Relaxed structures from a DFT study of Al(N(CH3)2)3 adsorbed on Al/Sc-terminated Al3Sc(111)

They can include metastable forms and reference structures, such as a clean host or a free molecule. Learned potentials proposed many of the starting structures, and made any amorphous part.

A slab (Al85C6H18N3Sc28), relaxed in rev-vdW-DF2 with the first 56 atoms held:
140
Lattice="15.3199 0 0 -7.66 13.2674 0 0 0 27.5" pbc="T T F"
Sc 0 0 6
Al 7.66 0 6
Al 2.736 0.948 6
Al 10.396 0.948 6
Sc 5.471 1.895 6
Al 13.131 1.895 6
Al 0.547 2.843 6
Al 8.207 2.843 6
Al 3.283 3.791 6
Sc 10.943 3.791 6
Al -1.641 4.738 6
Al 6.019 4.738 6
Sc 1.094 5.686 6
Al 8.754 5.686 6
Al -3.83 6.634 6
Al 3.83 6.634 6
Al -1.094 7.581 6
Sc 6.566 7.581 6
Al 1.641 8.529 6
Al 9.301 8.529 6
Sc -3.283 9.477 6
Al 4.377 9.477 6
Al -0.547 10.424 6
Al 7.113 10.424 6
Al -5.471 11.372 6
Sc 2.189 11.372 6
Al -2.736 12.32 6
Al 4.924 12.32 6
Al 6.019 0.316 8.364
Al 13.678 0.316 8.364
Al 1.094 1.264 8.364
Sc 8.754 1.264 8.364
Al 3.83 2.211 8.364
Al 11.49 2.211 8.364
Sc -1.094 3.159 8.364
Al 6.566 3.159 8.364
Al 1.641 4.107 8.364
Al 9.301 4.107 8.364
Sc 4.377 5.054 8.364
Al 12.037 5.054 8.364
Al -0.547 6.002 8.364
Al 7.113 6.002 8.364
Al 2.189 6.95 8.364
Sc 9.848 6.95 8.364
Al -2.736 7.897 8.364
Al 4.924 7.897 8.364
Sc 0 8.845 8.364
Al 7.66 8.845 8.364
Al -4.924 9.793 8.364
Al 2.736 9.793 8.364
Al -2.189 10.74 8.364
Sc 5.471 10.74 8.364
Al 0.547 11.688 8.364
Al 8.207 11.688 8.364
Sc -4.377 12.636 8.364
Al 3.283 12.636 8.364
Sc 12.031 0.638 10.721
Sc 2.188 2.53 10.723
Sc 7.658 4.428 10.727
Sc -2.188 6.324 10.72
Al -4.388 8.196 10.748
Sc 3.286 8.214 10.726
Sc -1.096 12.004 10.719
Al 4.353 0.604 10.778
Al -0.557 1.593 10.791
Al 7.138 1.577 10.78
Al 9.817 2.508 10.779
Al 4.916 3.503 10.775
Al 12.611 3.481 10.771
Al -0.026 4.405 10.775
Al 2.771 5.367 10.779
Al 10.384 5.408 10.778
Al 5.45 6.294 10.778
Al 0.54 7.292 10.773
Al 8.231 7.268 10.761
Al -1.596 9.15 10.758
Al 6.012 9.188 10.762
Al 1.076 10.087 10.771
Sc 8.779 10.129 10.788
Al 3.857 11.05 10.767
Al -3.825 11.088 10.752
Al 6.572 11.994 10.839
Al -6.02 12.964 10.802
Al 1.621 12.984 10.775
Sc -3.27 9.458 13.016
Sc 5.463 1.895 13.066
Sc 10.925 3.8 13.062
Sc 1.094 5.701 13.064
Sc 6.562 7.58 13.063
Al 9.315 8.46 13.139
Sc 2.168 11.368 13.057
Al 4.849 12.273 13.141
Al 2.742 0.908 13.159
Al 13.111 1.992 13.158
Al 0.502 2.916 13.177
Al 4.38 9.492 13.242
Al -0.543 10.392 13.242
Al -2.732 12.293 13.203
Al 7.655 0.017 13.264
Sc 15.261 0.037 13.307
Al 10.36 0.954 13.263
Al 8.199 2.821 13.258
Al 3.283 3.805 13.267
Al 5.997 4.745 13.27
Al -1.65 4.751 13.27
Al 8.758 5.705 13.271
Al 3.837 6.614 13.258
Al 11.472 6.633 13.25
Al -1.081 7.602 13.261
Al 1.623 8.536 13.256
Al 7.074 10.437 13.258
Al -5.378 11.397 13.611
N 15.045 0.073 15.658
N -5.519 11.214 15.668
Al 7.858 11.48 15.654
H 9.383 9.115 15.782
H 5.36 12.662 15.85
H 1.54 1.183 15.866
H 13.227 1.17 15.904
H 6.351 8.899 15.881
H -4.657 13.147 15.94
H -4.207 9.547 15.959
C 13.675 0.204 16.207
H 0.059 2.112 16.15
C -5.243 9.858 16.201
C 0.535 1.125 16.301
H -3.58 11.795 16.325
C -4.626 12.147 16.387
C 6.476 9.222 16.929
N 7.075 10.535 16.987
H 13.684 0.165 17.313
H -5.359 9.845 17.3
H 0.628 0.963 17.394
H 5.469 9.206 17.397
H 7.087 8.452 17.45
H -4.905 12.217 17.454
C 7.205 11.005 18.354
H 7.684 11.998 18.391
H 6.219 11.097 18.858
H 7.82 10.32 18.977

A slab (Al85C6H18N3Sc28), relaxed in rev-vdW-DF2 with the first 56 atoms held:
140
Lattice="15.3199 0 0 -7.66 13.2674 0 0 0 27.5" pbc="T T F"
Sc 0 0 6
Al 7.66 0 6
Al 2.736 0.948 6
Al 10.396 0.948 6
Sc 5.471 1.895 6
Al 13.131 1.895 6
Al 0.547 2.843 6
Al 8.207 2.843 6
Al 3.283 3.791 6
Sc 10.943 3.791 6
Al -1.641 4.738 6
Al 6.019 4.738 6
Sc 1.094 5.686 6
Al 8.754 5.686 6
Al -3.83 6.634 6
Al 3.83 6.634 6
Al -1.094 7.581 6
Sc 6.566 7.581 6
Al 1.641 8.529 6
Al 9.301 8.529 6
Sc -3.283 9.477 6
Al 4.377 9.477 6
Al -0.547 10.424 6
Al 7.113 10.424 6
Al -5.471 11.372 6
Sc 2.189 11.372 6
Al -2.736 12.32 6
Al 4.924 12.32 6
Al 6.019 0.316 8.364
Al 13.678 0.316 8.364
Al 1.094 1.264 8.364
Sc 8.754 1.264 8.364
Al 3.83 2.211 8.364
Al 11.49 2.211 8.364
Sc -1.094 3.159 8.364
Al 6.566 3.159 8.364
Al 1.641 4.107 8.364
Al 9.301 4.107 8.364
Sc 4.377 5.054 8.364
Al 12.037 5.054 8.364
Al -0.547 6.002 8.364
Al 7.113 6.002 8.364
Al 2.189 6.95 8.364
Sc 9.848 6.95 8.364
Al -2.736 7.897 8.364
Al 4.924 7.897 8.364
Sc 0 8.845 8.364
Al 7.66 8.845 8.364
Al -4.924 9.793 8.364
Al 2.736 9.793 8.364
Al -2.189 10.74 8.364
Sc 5.471 10.74 8.364
Al 0.547 11.688 8.364
Al 8.207 11.688 8.364
Sc -4.377 12.636 8.364
Al 3.283 12.636 8.364
Sc 12.039 0.63 10.729
Al 7.14 1.581 10.748
Sc 2.195 2.528 10.72
Sc 7.659 4.421 10.72
Sc -2.187 6.313 10.721
Sc 3.286 8.218 10.726
Sc 8.756 10.108 10.725
Al 4.35 0.621 10.754
Al -0.55 1.6 10.777
Al 9.824 2.498 10.784
Al 4.918 3.516 10.752
Al 12.624 3.461 10.781
Al -0.016 4.389 10.779
Al 2.772 5.367 10.77
Al 10.383 5.388 10.768
Al 5.456 6.299 10.776
Al 0.546 7.29 10.765
Al 8.244 7.253 10.775
Al -4.381 8.198 10.793
Al -1.629 9.173 10.84
Al 6.01 9.19 10.776
Al 1.077 10.09 10.766
Al -3.834 11.044 10.794
Al 3.869 11.053 10.778
Sc -1.121 12.017 10.794
Al 6.549 11.983 10.779
Al -5.974 12.945 10.778
Al 1.635 12.968 10.759
Sc 5.489 1.918 13.013
Al 7.723 0.056 13.142
Sc 10.95 3.775 13.063
Sc 1.115 5.674 13.059
Al -1.009 7.543 13.15
Sc 6.559 7.577 13.064
Sc 2.199 11.373 13.064
Sc -7.647 13.264 13.066
Al 2.767 0.964 13.203
Al 3.315 3.817 13.241
Al 11.423 6.572 13.154
Al 1.638 8.53 13.239
Al 9.267 8.453 13.176
Al -5.432 11.407 13.16
Al 10.39 0.948 13.271
Al 13.16 1.907 13.263
Al 0.546 2.837 13.262
Al 8.222 2.832 13.253
Al -1.624 4.71 13.265
Al 6.003 4.745 13.258
Al 8.752 5.679 13.273
Al 3.84 6.619 13.256
Sc -3.281 9.411 13.3
Al 4.395 9.499 13.263
Al -0.533 10.387 13.264
Al 7.109 10.424 13.268
Al 4.936 12.3 13.27
Al -2.79 12.391 13.619
N -3.234 9.21 15.65
Al -1.836 10.527 15.658
N -2.552 12.354 15.675
H -5.084 10.261 15.849
H -0.513 13.002 15.789
H -3.316 7.091 15.917
H -1.661 7.766 15.853
H 1.151 10.339 15.914
H -4.661 12.172 15.95
H 5.934 1.042 15.961
H 10.139 8.515 16.136
C -2.685 7.952 16.211
C -1.499 13.253 16.207
H 3.661 0.501 16.334
C -4.549 9.41 16.288
C -3.801 12.684 16.396
N -0.647 10.299 17.005
C 0.796 10.344 16.959
H -2.653 7.99 17.316
H -1.432 13.16 17.305
H -4.457 9.572 17.381
H 1.252 9.466 17.462
H 1.208 11.251 17.454
H -3.725 12.406 17.462
H -2.244 10.231 18.394
C -1.141 10.25 18.368
H -0.786 9.347 18.908
H -0.815 11.129 18.966

A slab (Al85C6H18N3Sc28), relaxed in rev-vdW-DF2 with the first 56 atoms held:
140
Lattice="15.3199 0 0 -7.66 13.2674 0 0 0 27.5" pbc="T T F"
Sc 0 0 6
Al 7.66 0 6
Al 2.736 0.948 6
Al 10.396 0.948 6
Sc 5.471 1.895 6
Al 13.131 1.895 6
Al 0.547 2.843 6
Al 8.207 2.843 6
Al 3.283 3.791 6
Sc 10.943 3.791 6
Al -1.641 4.738 6
Al 6.019 4.738 6
Sc 1.094 5.686 6
Al 8.754 5.686 6
Al -3.83 6.634 6
Al 3.83 6.634 6
Al -1.094 7.581 6
Sc 6.566 7.581 6
Al 1.641 8.529 6
Al 9.301 8.529 6
Sc -3.283 9.477 6
Al 4.377 9.477 6
Al -0.547 10.424 6
Al 7.113 10.424 6
Al -5.471 11.372 6
Sc 2.189 11.372 6
Al -2.736 12.32 6
Al 4.924 12.32 6
Al 6.019 0.316 8.364
Al 13.678 0.316 8.364
Al 1.094 1.264 8.364
Sc 8.754 1.264 8.364
Al 3.83 2.211 8.364
Al 11.49 2.211 8.364
Sc -1.094 3.159 8.364
Al 6.566 3.159 8.364
Al 1.641 4.107 8.364
Al 9.301 4.107 8.364
Sc 4.377 5.054 8.364
Al 12.037 5.054 8.364
Al -0.547 6.002 8.364
Al 7.113 6.002 8.364
Al 2.189 6.95 8.364
Sc 9.848 6.95 8.364
Al -2.736 7.897 8.364
Al 4.924 7.897 8.364
Sc 0 8.845 8.364
Al 7.66 8.845 8.364
Al -4.924 9.793 8.364
Al 2.736 9.793 8.364
Al -2.189 10.74 8.364
Sc 5.471 10.74 8.364
Al 0.547 11.688 8.364
Al 8.207 11.688 8.364
Sc -4.377 12.636 8.364
Al 3.283 12.636 8.364
Sc 12.045 0.644 10.707
Sc 2.192 2.525 10.725
Sc 7.658 4.428 10.725
Sc -2.19 6.315 10.713
Al 0.535 7.268 10.736
Sc 8.752 10.112 10.729
Sc -1.085 11.989 10.742
Al 4.357 0.603 10.779
Al -0.549 1.607 10.772
Al 7.142 1.578 10.762
Al 9.828 2.511 10.775
Al 4.915 3.503 10.774
Al 12.62 3.474 10.775
Al -0.023 4.385 10.754
Al 2.769 5.36 10.758
Al 10.383 5.402 10.775
Al 5.451 6.299 10.77
Al 8.239 7.265 10.78
Al -4.402 8.194 10.778
Sc 3.26 8.209 10.787
Al -1.615 9.144 10.762
Al 5.999 9.195 10.774
Al 1.084 10.1 10.848
Al -3.833 11.076 10.775
Al 3.826 11.062 10.809
Al 6.54 11.979 10.782
Al -5.98 12.945 10.781
Al 1.649 12.971 10.788
Sc 1.096 5.653 13.014
Sc 0.018 0.008 13.063
Al 7.654 0.096 13.141
Sc 5.471 1.904 13.06
Sc 10.949 3.81 13.063
Al -1.057 7.59 13.13
Sc 6.57 7.586 13.064
Sc -3.273 9.478 13.064
Al 10.391 1.021 13.174
Al -1.632 4.718 13.24
Al 3.848 6.529 13.2
Al 4.432 9.551 13.172
Al -0.527 10.417 13.235
Al -2.748 12.325 13.25
Al 4.98 12.343 13.19
Al 2.751 0.924 13.263
Al 13.156 1.923 13.259
Al 0.533 2.846 13.261
Al 8.216 2.847 13.264
Al 3.291 3.784 13.26
Al 6.011 4.742 13.265
Al 8.769 5.717 13.261
Al -3.835 6.647 13.254
Al 9.315 8.515 13.266
Al 7.108 10.441 13.275
Al -5.449 11.389 13.266
Sc 2.193 11.443 13.305
Al 1.703 8.436 13.567
N 1.633 8.445 15.629
Al 0.774 10.212 15.64
N 2.066 11.624 15.679
H -0.323 7.59 15.825
H 3.726 8.824 15.803
H -2.192 9.899 15.796
H 9.605 0.477 15.933
H 4.003 10.749 15.918
H 0.364 12.918 15.864
H 1.029 6.42 15.961
H 3.233 7.171 16.212
C 0.697 7.45 16.207
H 3.929 12.494 16.206
C 1.399 12.83 16.229
C 2.939 8.233 16.288
C 3.38 11.543 16.345
C -1.898 10.047 16.85
N -0.479 10.3 16.946
H -2.501 10.893 17.241
H 0.665 7.547 17.307
H 1.365 12.793 17.334
H 2.894 8.502 17.359
H -2.203 9.139 17.415
H 3.279 11.374 17.436
C -0.062 10.498 18.323
H 1.027 10.657 18.391
H -0.554 11.379 18.787
H -0.307 9.621 18.96

A slab (Al85C6H18N3Sc28), relaxed in rev-vdW-DF2 with the first 56 atoms held:
140
Lattice="15.3199 0 0 -7.66 13.2674 0 0 0 27.5" pbc="T T F"
Sc 0 0 6
Al 7.66 0 6
Al 2.736 0.948 6
Al 10.396 0.948 6
Sc 5.471 1.895 6
Al 13.131 1.895 6
Al 0.547 2.843 6
Al 8.207 2.843 6
Al 3.283 3.791 6
Sc 10.943 3.791 6
Al -1.641 4.738 6
Al 6.019 4.738 6
Sc 1.094 5.686 6
Al 8.754 5.686 6
Al -3.83 6.634 6
Al 3.83 6.634 6
Al -1.094 7.581 6
Sc 6.566 7.581 6
Al 1.641 8.529 6
Al 9.301 8.529 6
Sc -3.283 9.477 6
Al 4.377 9.477 6
Al -0.547 10.424 6
Al 7.113 10.424 6
Al -5.471 11.372 6
Sc 2.189 11.372 6
Al -2.736 12.32 6
Al 4.924 12.32 6
Al 6.019 0.316 8.364
Al 13.678 0.316 8.364
Al 1.094 1.264 8.364
Sc 8.754 1.264 8.364
Al 3.83 2.211 8.364
Al 11.49 2.211 8.364
Sc -1.094 3.159 8.364
Al 6.566 3.159 8.364
Al 1.641 4.107 8.364
Al 9.301 4.107 8.364
Sc 4.377 5.054 8.364
Al 12.037 5.054 8.364
Al -0.547 6.002 8.364
Al 7.113 6.002 8.364
Al 2.189 6.95 8.364
Sc 9.848 6.95 8.364
Al -2.736 7.897 8.364
Al 4.924 7.897 8.364
Sc 0 8.845 8.364
Al 7.66 8.845 8.364
Al -4.924 9.793 8.364
Al 2.736 9.793 8.364
Al -2.189 10.74 8.364
Sc 5.471 10.74 8.364
Al 0.547 11.688 8.364
Al 8.207 11.688 8.364
Sc -4.377 12.636 8.364
Al 3.283 12.636 8.364
Sc 2.192 2.531 10.727
Sc 7.666 4.425 10.725
Sc -2.186 6.327 10.72
Sc 3.288 8.216 10.726
Sc 8.754 10.122 10.724
Al 3.857 11.051 10.749
Sc -1.091 12.004 10.721
Al 4.365 0.615 10.78
Sc 12.01 0.635 10.791
Al -0.555 1.608 10.763
Al 7.156 1.572 10.779
Al 9.849 2.541 10.8
Al 4.92 3.503 10.777
Al 12.594 3.464 10.844
Al -0.01 4.404 10.768
Al 2.778 5.367 10.775
Al 10.4 5.39 10.79
Al 5.454 6.298 10.78
Al 0.545 7.299 10.774
Al 8.244 7.273 10.772
Al -4.399 8.206 10.771
Al -1.604 9.161 10.778
Al 6.009 9.2 10.779
Al 1.074 10.075 10.756
Al -3.836 11.09 10.775
Al 6.551 11.997 10.761
Al -5.979 12.95 10.779
Al 1.623 12.972 10.751
Sc 2.195 11.35 13.015
Sc 0.008 0.008 13.063
Sc 5.486 1.899 13.065
Al -1.55 4.751 13.149
Sc 1.122 5.696 13.06
Sc 6.566 7.598 13.063
Sc -3.275 9.501 13.064
Al 4.958 12.258 13.142
Al 8.233 2.799 13.153
Al 0.545 2.854 13.239
Al 8.753 5.785 13.17
Al -3.865 6.726 13.157
Al -0.526 10.399 13.246
Al 0.022 13.246 13.206
Al 2.752 0.936 13.259
Al 13.159 1.937 13.271
Al 3.309 3.81 13.264
Sc 10.968 3.86 13.304
Al 6.019 4.75 13.267
Al 3.85 6.617 13.261
Al -1.069 7.607 13.264
Al 1.635 8.536 13.262
Al 9.302 8.551 13.271
Al 4.394 9.49 13.251
Al 7.101 10.439 13.271
Al -5.455 11.408 13.267
Al -2.742 12.338 13.26
Al 10.316 0.907 13.628
N 10.548 0.861 15.683
Al 11.885 2.296 15.662
N 11.072 4.035 15.652
H 8.963 3.742 15.838
H 4.545 12.774 15.8
H -0.591 1.364 15.917
H -2.256 4.8 15.86
H 11.774 6.036 15.918
H 8.655 1.809 15.954
H 2.936 12.007 15.977
H 9.516 5.4 16.128
C 12.043 5.004 16.214
C 3.536 12.906 16.219
H 8.681 0.08 16.339
C 9.772 4.335 16.281
C 9.265 1.016 16.401
C 14.404 1.507 16.962
N 13.077 2.075 17.009
H 12.055 4.958 17.32
H 3.634 12.972 17.317
H -0.167 2.167 17.449
H 9.792 4.152 17.375
H 14.462 0.521 17.474
H 9.436 1.247 17.468
C 12.643 2.317 18.371
H 11.624 2.739 18.397
H 13.307 3.034 18.899
H 12.629 1.387 18.98
